Relaxed structures: WSi2N4 on HfSSe

In the stack, the two sheets are strained by up to about 3% to share a cell.

The stack (Hf4N28S4Se4Si14W7), relaxed in r2SCAN+rVV10:
61
Lattice="7.5204 0 0 -3.7602 6.5129 0 0 0 27.346" pbc="T T F"
S 0 2.17 7.036
S 3.76 2.171 7.036
S -1.88 5.428 7.036
S 1.881 5.427 7.036
Hf 0 0 8.386
Hf 3.761 0 8.385
Hf -1.88 3.257 8.385
Hf 1.88 3.256 8.386
Se 1.882 1.084 9.96
Se 5.64 1.086 9.96
Se -0.002 4.341 9.955
Se 3.761 4.344 9.959
N 3.534 0.79 13.346
N 0.845 1.722 13.349
N 5.681 2.652 13.347
N -2.375 5.442 13.345
N 2.459 6.372 13.348
N 2.994 3.58 13.351
N 0.311 4.512 13.358
Si 1.921 0.48 13.858
Si -0.765 1.411 13.86
Si 4.07 2.341 13.86
Si 1.384 3.271 13.864
Si -1.302 4.202 13.861
Si 3.533 5.132 13.859
Si 0.848 6.063 13.862
N 1.922 0.48 15.588
N -0.765 1.411 15.59
N 4.07 2.34 15.59
N 1.384 3.271 15.592
N -1.302 4.202 15.591
N 3.534 5.132 15.589
N 0.848 6.064 15.591
W 0.31 0.17 16.86
W 5.145 1.101 16.861
W 2.459 2.03 16.861
W -0.227 2.961 16.861
W 4.607 3.891 16.862
W 1.922 4.822 16.861
W -0.764 5.752 16.861
N 1.921 0.48 18.132
N -0.764 1.411 18.132
N 4.07 2.341 18.133
N 1.385 3.271 18.132
N -1.301 4.202 18.133
N 3.533 5.132 18.132
N 0.847 6.063 18.132
Si 1.921 0.48 19.861
Si -0.764 1.411 19.861
Si 4.07 2.341 19.862
Si 1.385 3.272 19.862
Si -1.301 4.201 19.862
Si 3.534 5.132 19.862
Si 0.847 6.063 19.861
N 3.533 0.79 20.374
N 0.847 1.721 20.374
N 5.682 2.651 20.375
N 2.996 3.582 20.374
N 0.31 4.512 20.374
N -2.376 5.442 20.375
N 2.459 6.373 20.374
